Relaxed point defects in BaSi2O5 (Pnma)

Each is one defect in a periodic cell, named by the atoms that it adds and removes. Nearby atoms may have rearranged, and its site needn't be the most stable one. Unless it was free, the lattice is the bulk crystal's, which may come from another functional.

One O vacancy (Ba16O79Si32), relaxed in r2SCAN:
127
Lattice="0 7.6991 -9.265 0 7.6991 9.265 13.5604 15.3981 0" pbc="T T T"
O 9.753 18.802 -8.604
Si 2.714 11.847 -6.601
O 10.555 19.645 -6.273
O 1.408 11.047 -6.163
Ba 6.197 13.48 -5.954
O 7.959 15.682 -5.866
O 7.922 18.951 -5.858
O 1.091 7.892 -5.657
Ba 12.924 21.132 -5.632
O 3.875 11.936 -5.42
O 3.815 14.958 -5.359
Si 9.263 15.01 -5.284
Si 9.244 19.601 -5.292
O 8.961 21.153 -4.846
O 4.564 9.609 -4.42
Si 4.281 11.18 -4.031
Si 4.274 15.748 -4.001
O 9.734 15.789 -3.925
O 9.741 18.803 -3.949
Ba 0.594 9.585 -3.678
O 12.373 19.519 -3.544
O 12.362 22.787 -3.534
O 5.583 11.826 -3.414
O 5.589 15.1 -3.416
Ba 7.357 17.306 -3.336
O 2.929 11.183 -3.098
O 2.943 15.785 -3.051
O 2.943 8.12 -3.02
Si 11.064 15.739 -2.974
Si 11.059 18.85 -2.979
Si 11.05 23.454 -2.965
O 11.375 17.296 -2.561
O 11.358 25.007 -2.538
O 2.173 5.766 -2.11
O 2.172 13.482 -2.063
Si 2.462 7.32 -1.673
Si 2.469 11.912 -1.703
Si 2.459 15.047 -1.674
Si 2.452 4.22 -1.624
O 10.58 14.982 -1.605
O 10.567 19.627 -1.624
O 10.565 22.671 -1.611
O 7.955 11.261 -1.257
Ba 6.155 13.475 -1.318
Ba 6.148 21.136 -1.285
O 7.928 15.66 -1.227
O 7.928 18.93 -1.238
O 7.928 23.378 -1.206
O 1.121 3.572 -1.073
O 1.14 7.975 -1.11
O 1.161 11.233 -1.139
O 1.124 15.705 -1.147
Ba 12.935 21.161 -1.025
Ba 12.955 28.86 -1.009
O 3.785 7.292 -0.711
O 3.795 11.94 -0.742
Si 9.274 11.91 -0.683
Si 9.249 15.016 -0.651
O 3.768 15.074 -0.692
Si 9.24 19.591 -0.665
Si 9.242 22.706 -0.647
O 8.978 13.456 -0.225
O 8.946 21.146 -0.238
O 4.597 9.629 0.205
O 4.378 17.415 0.419
Si 4.286 8.077 0.635
Si 4.283 11.182 0.625
Si 4.187 15.82 0.71
O 9.711 15.804 0.708
O 9.714 18.81 0.695
O 9.733 23.474 0.714
Si 4.188 19.007 0.838
Ba 0.511 1.891 0.961
Ba 0.583 9.606 0.982
O 12.347 15.091 1.085
O 12.346 19.531 1.089
O 12.379 22.785 1.099
O 12.378 27.214 1.089
O 5.598 7.412 1.205
O 5.591 11.865 1.188
O 5.632 19.585 1.196
Ba 7.367 9.617 1.295
O 5.519 15.176 1.263
Ba 7.312 17.328 1.315
O 2.971 8.141 1.608
O 2.969 11.131 1.599
O 2.836 15.767 1.638
Si 11.058 26.554 1.648
Si 11.036 15.753 1.666
Si 11.034 18.863 1.658
Si 11.062 23.442 1.67
O 11.342 17.31 2.089
O 11.351 25.001 2.089
O 2.272 5.733 2.421
O 2.133 13.422 2.565
Si 2.505 7.276 2.922
Si 2.462 11.87 2.969
Si 2.41 14.976 3.003
O 10.564 14.971 3.023
O 10.56 19.653 3.009
O 10.595 22.658 3.029
Ba 6.147 13.475 3.327
O 7.923 15.663 3.414
O 7.929 18.937 3.416
O 1.166 7.875 3.512
O 1.158 11.168 3.515
Ba 12.999 21.13 3.546
O 3.756 14.964 3.933
O 3.765 11.938 3.958
Si 9.241 15.011 3.988
Si 9.245 19.6 3.98
O 8.949 21.156 4.407
O 4.559 9.61 4.853
Si 4.266 11.158 5.309
Si 4.262 15.756 5.276
O 9.725 15.801 5.339
O 9.742 18.811 5.324
Ba 0.577 9.574 5.615
O 12.395 19.482 5.659
O 12.367 22.759 5.712
O 5.574 15.086 5.841
O 5.587 11.819 5.865
Ba 7.344 17.31 5.945
O 2.973 11.106 6.315
Si 11.076 18.857 6.269
O 10.602 19.665 7.616
O 3.702 12.012 8.685
